Relaxed structures: Immm CsO(011) on Pmc21 AlInN2(100) [wurtzite (11-20)]

3 cells of CsO(011) on 2 of AlInN2(100), with [11-1] along [001]; the film is strained by +0.5% and −2.5% in the plane and +1.8% along its normal. The learned potential PET-MAD placed the film on the substrate, for up to three pairs of terminations. DFT then relaxed up to 6 Å on each side of the interface, with the rest of the substrate held and the rest of the film rigid, and the same atoms of each slab alone.

The interface (24 Al, 24 Cs, 24 In, 48 N and 24 O atoms), relaxed in r2SCAN+rVV10:
144
Lattice="5.3682 0 0 0 11.5243 0 0 0 51.84" pbc="T T F"
In 2.756 0.914 6.712
N 4.811 1.071 6.67
N 2.125 4.695 6.672
In 0.07 4.851 6.709
In 2.756 6.677 6.712
N 4.811 6.833 6.67
N 2.125 10.457 6.672
In 0.07 10.613 6.709
Al 5.357 1.952 8.231
N 1.869 2.113 8.216
N 4.555 3.653 8.215
Al 2.674 3.813 8.231
Al 5.357 7.714 8.231
N 1.869 7.875 8.216
N 4.555 9.415 8.215
Al 2.674 9.576 8.231
In 2.675 1.01 9.894
N 4.859 1.095 9.898
N 2.175 4.669 9.899
In 5.359 4.753 9.895
In 2.675 6.772 9.894
N 4.859 6.857 9.898
N 2.175 10.431 9.899
In 5.359 10.515 9.895
Al 0.011 1.957 11.53
N 1.888 2.109 11.53
N 4.572 3.653 11.53
Al 2.695 3.805 11.53
Al 0.011 7.719 11.53
N 1.888 7.871 11.53
N 4.572 9.415 11.53
Al 2.695 9.568 11.53
In 2.688 1.014 13.174
N 4.87 1.093 13.174
In 0.004 4.748 13.174
N 2.185 4.669 13.174
In 2.688 6.776 13.174
N 4.87 6.855 13.174
N 2.185 10.431 13.174
In 0.004 10.511 13.174
Al 0.011 1.957 14.819
N 1.888 2.109 14.819
N 4.572 3.653 14.819
Al 2.695 3.805 14.819
Al 0.011 7.719 14.819
N 1.888 7.871 14.819
N 4.572 9.415 14.819
Al 2.695 9.568 14.819
In 2.688 1.014 16.462
N 4.87 1.093 16.462
In 0.004 4.748 16.462
N 2.185 4.669 16.462
In 2.688 6.776 16.462
N 4.87 6.855 16.462
N 2.185 10.431 16.462
In 0.004 10.511 16.462
Al 0.011 1.957 18.107
N 1.888 2.109 18.107
N 4.572 3.653 18.107
Al 2.695 3.805 18.107
Al 0.011 7.719 18.107
N 1.888 7.871 18.107
N 4.572 9.415 18.107
Al 2.695 9.568 18.107
In 2.688 1.014 19.751
N 4.87 1.093 19.751
In 0.004 4.748 19.751
N 2.185 4.669 19.751
In 2.688 6.776 19.751
N 4.87 6.855 19.751
N 2.185 10.431 19.751
In 0.004 10.511 19.751
Al 0.013 1.971 21.363
N 1.898 2.086 21.427
N 4.583 3.676 21.423
Al 2.698 3.792 21.363
Al 0.017 7.733 21.359
N 1.903 7.849 21.427
N 4.584 9.439 21.426
Al 2.699 9.556 21.358
N 4.838 1.106 23.012
N 2.159 4.657 23.01
N 4.847 6.864 23.003
N 2.153 10.432 23.001
In 2.659 0.983 23.129
In 5.351 4.788 23.118
In 2.671 6.73 23.124
In 5.343 10.556 23.125
Al 0.076 2.17 24.419
Al 2.771 3.595 24.417
Al 0.102 7.945 24.388
Al 2.768 9.347 24.38
N 4.525 3.68 24.747
N 4.517 9.43 24.748
N 1.832 2.098 24.768
N 1.849 7.848 24.753
Cs 2.02 0.429 27.663
Cs 0.202 4.303 27.724
Cs 3.705 8.081 27.772
O 4.752 1.571 28.491
O 2.912 5.393 28.601
O 1.177 9.275 28.585
O 0.334 1.993 29.533
O 3.856 5.819 29.645
O 2.101 9.69 29.648
Cs 3.027 3.086 30.243
Cs 4.816 10.827 30.237
Cs 1.2 6.971 30.279
Cs 0.36 2.114 32.738
Cs 3.938 5.955 32.738
Cs 2.149 9.797 32.738
O 3.101 3.275 33.403
O 1.312 7.117 33.403
O 4.89 10.958 33.403
O 4.001 3.682 34.54
O 2.212 7.524 34.54
O 0.422 11.365 34.54
Cs 3.174 1.001 35.212
Cs 1.384 4.842 35.212
Cs 4.963 8.684 35.212
Cs 4.127 3.732 37.684
Cs 2.338 7.573 37.684
Cs 0.548 11.415 37.684
O 3.29 1.052 38.349
O 1.5 4.893 38.349
O 5.079 8.734 38.349
O 4.19 1.459 39.486
O 2.401 5.3 39.486
O 0.611 9.141 39.486
Cs 1.573 2.619 40.158
Cs 5.152 6.46 40.158
Cs 3.363 10.301 40.158
Cs 4.316 1.562 42.64
Cs 2.526 5.403 42.64
Cs 0.737 9.245 42.64
O 1.686 2.683 43.317
O 5.265 6.525 43.317
O 3.475 10.366 43.317
O 2.622 3.117 44.415
O 0.832 6.958 44.415
O 4.411 10.8 44.415
Cs 1.835 0.44 45.173
Cs 0.045 4.281 45.173
Cs 3.624 8.123 45.173

The strained slab of Immm CsO(011) alone (24 Cs and 24 O atoms), relaxed in r2SCAN+rVV10:
48
Lattice="5.3682 0 0 0 11.5243 0 0 0 30.72" pbc="T T F"
Cs 1.921 0.431 6.663
Cs 0.133 4.274 6.661
Cs 3.71 8.117 6.666
O 4.681 1.582 7.407
O 2.891 5.424 7.408
O 1.099 9.265 7.412
O 0.285 2.026 8.456
O 3.864 5.867 8.456
O 2.071 9.709 8.46
Cs 3.002 3.154 9.181
Cs 1.212 6.994 9.182
Cs 4.79 10.838 9.183
Cs 0.349 2.148 11.652
Cs 3.928 5.99 11.652
Cs 2.138 9.831 11.652
O 3.09 3.309 12.317
O 1.301 7.151 12.317
O 4.88 10.992 12.317
O 3.99 3.716 13.454
O 2.201 7.558 13.454
O 0.412 11.399 13.454
Cs 3.163 1.035 14.126
Cs 1.374 4.877 14.126
Cs 4.952 8.718 14.126
Cs 4.117 3.766 16.598
Cs 2.327 7.607 16.598
Cs 0.538 11.449 16.598
O 3.279 1.086 17.263
O 1.49 4.927 17.263
O 5.069 8.769 17.263
O 4.179 1.493 18.4
O 2.39 5.334 18.4
O 0.601 9.176 18.4
Cs 1.562 2.653 19.073
Cs 5.141 6.494 19.073
Cs 3.352 10.336 19.073
Cs 4.305 1.596 21.555
Cs 2.515 5.437 21.555
Cs 0.726 9.279 21.555
O 1.675 2.717 22.231
O 5.254 6.559 22.231
O 3.465 10.4 22.231
O 2.611 3.151 23.33
O 0.822 6.992 23.33
O 4.4 10.834 23.33
Cs 1.824 0.474 24.087
Cs 0.035 4.315 24.087
Cs 3.613 8.157 24.087

The interface (24 Al, 24 Cs, 24 In, 48 N and 24 O atoms), relaxed in r2SCAN+rVV10:
144
Lattice="5.3682 0 0 0 11.5243 0 0 0 51.84" pbc="T T F"
N 1.823 2.096 6.681
N 4.508 3.668 6.68
N 1.823 7.858 6.681
N 4.508 9.431 6.68
Al 0.074 2.176 6.995
Al 2.759 3.588 6.995
Al 0.074 7.938 6.995
Al 2.759 9.351 6.995
In 2.658 0.975 8.265
In 5.342 4.79 8.266
In 2.658 6.738 8.265
In 5.342 10.552 8.266
N 4.833 1.093 8.388
N 2.15 4.671 8.388
N 4.833 6.856 8.388
N 2.15 10.434 8.388
Al 0.015 1.969 10.024
N 1.902 2.084 9.976
N 4.587 3.679 9.975
Al 2.7 3.794 10.024
Al 0.015 7.731 10.024
N 1.902 7.846 9.976
N 4.587 9.441 9.975
Al 2.7 9.556 10.024
In 2.688 1.014 11.637
N 4.87 1.093 11.637
In 0.004 4.748 11.637
N 2.185 4.669 11.637
In 2.688 6.776 11.637
N 4.87 6.855 11.637
N 2.185 10.431 11.637
In 0.004 10.511 11.637
Al 0.011 1.957 13.281
N 1.888 2.109 13.281
N 4.572 3.653 13.281
Al 2.695 3.805 13.281
Al 0.011 7.719 13.281
N 1.888 7.871 13.281
N 4.572 9.415 13.281
Al 2.695 9.568 13.281
In 2.688 1.014 14.925
N 4.87 1.093 14.925
In 0.004 4.748 14.925
N 2.185 4.669 14.925
In 2.688 6.776 14.925
N 4.87 6.855 14.925
N 2.185 10.431 14.925
In 0.004 10.511 14.925
Al 0.011 1.957 16.569
N 1.888 2.109 16.569
N 4.572 3.653 16.569
Al 2.695 3.805 16.569
Al 0.011 7.719 16.569
N 1.888 7.871 16.569
N 4.572 9.415 16.569
Al 2.695 9.568 16.569
In 2.688 1.014 18.213
N 4.87 1.093 18.213
In 0.004 4.748 18.213
N 2.185 4.669 18.213
In 2.688 6.776 18.213
N 4.87 6.855 18.213
N 2.185 10.431 18.213
In 0.004 10.511 18.213
Al 0.011 1.957 19.857
N 1.888 2.109 19.857
N 4.572 3.653 19.857
Al 2.695 3.805 19.857
Al 0.011 7.719 19.857
N 1.888 7.871 19.857
N 4.572 9.415 19.857
Al 2.695 9.568 19.857
In 2.67 0.982 21.491
N 4.851 1.069 21.456
In 0 4.741 21.495
N 2.184 4.662 21.493
In 2.683 6.776 21.476
N 4.864 6.853 21.491
N 2.165 10.404 21.497
In 5.339 10.48 21.584
Al 5.342 1.884 23.135
Al 2.688 3.753 23.14
N 1.854 2.083 23.162
N 4.568 3.614 23.159
Al 5.352 7.712 23.173
N 1.864 7.852 23.171
Al 2.645 9.576 23.193
N 4.53 9.392 23.264
N 4.772 0.983 24.642
In 0.129 4.792 24.641
In 2.805 6.599 24.556
In 2.71 0.846 24.671
N 2.187 4.621 24.736
N 4.856 6.777 24.736
N 2.035 10.415 24.743
In 5.291 10.47 25.018
Cs 1.892 8.421 27.148
O 4.715 10.04 27.13
Cs 0.17 1.645 27.442
Cs 3.548 4.893 27.748
O 0.28 10.389 28.241
O 2.77 2.251 28.458
O 0.955 6.026 28.522
O 1.928 6.569 29.513
Cs 2.966 11.265 29.45
O 3.714 2.548 29.562
Cs 4.716 7.807 29.866
Cs 1.101 3.786 30.233
Cs 3.84 2.77 32.529
Cs 2.051 6.612 32.529
Cs 0.261 10.453 32.529
O 3.003 0.09 33.194
O 1.213 3.932 33.194
O 4.792 7.773 33.194
O 3.903 0.497 34.331
O 2.114 4.338 34.331
O 0.324 8.18 34.331
Cs 1.286 1.657 35.003
Cs 4.865 5.498 35.003
Cs 3.075 9.34 35.003
Cs 4.029 0.546 37.475
Cs 2.24 4.388 37.475
Cs 0.45 8.229 37.475
O 1.402 1.708 38.14
O 4.981 5.549 38.14
O 3.192 9.391 38.14
O 2.302 2.115 39.277
O 0.513 5.956 39.277
O 4.092 9.798 39.277
Cs 5.054 3.275 39.949
Cs 3.264 7.116 39.949
Cs 1.475 10.958 39.949
Cs 2.428 2.218 42.431
Cs 0.638 6.059 42.431
Cs 4.217 9.901 42.431
O 5.166 3.34 43.108
O 3.377 7.181 43.108
O 1.588 11.022 43.108
O 0.734 3.773 44.206
O 4.313 7.614 44.206
O 2.523 11.456 44.206
Cs 5.315 1.096 44.964
Cs 3.526 4.937 44.964
Cs 1.736 8.779 44.964
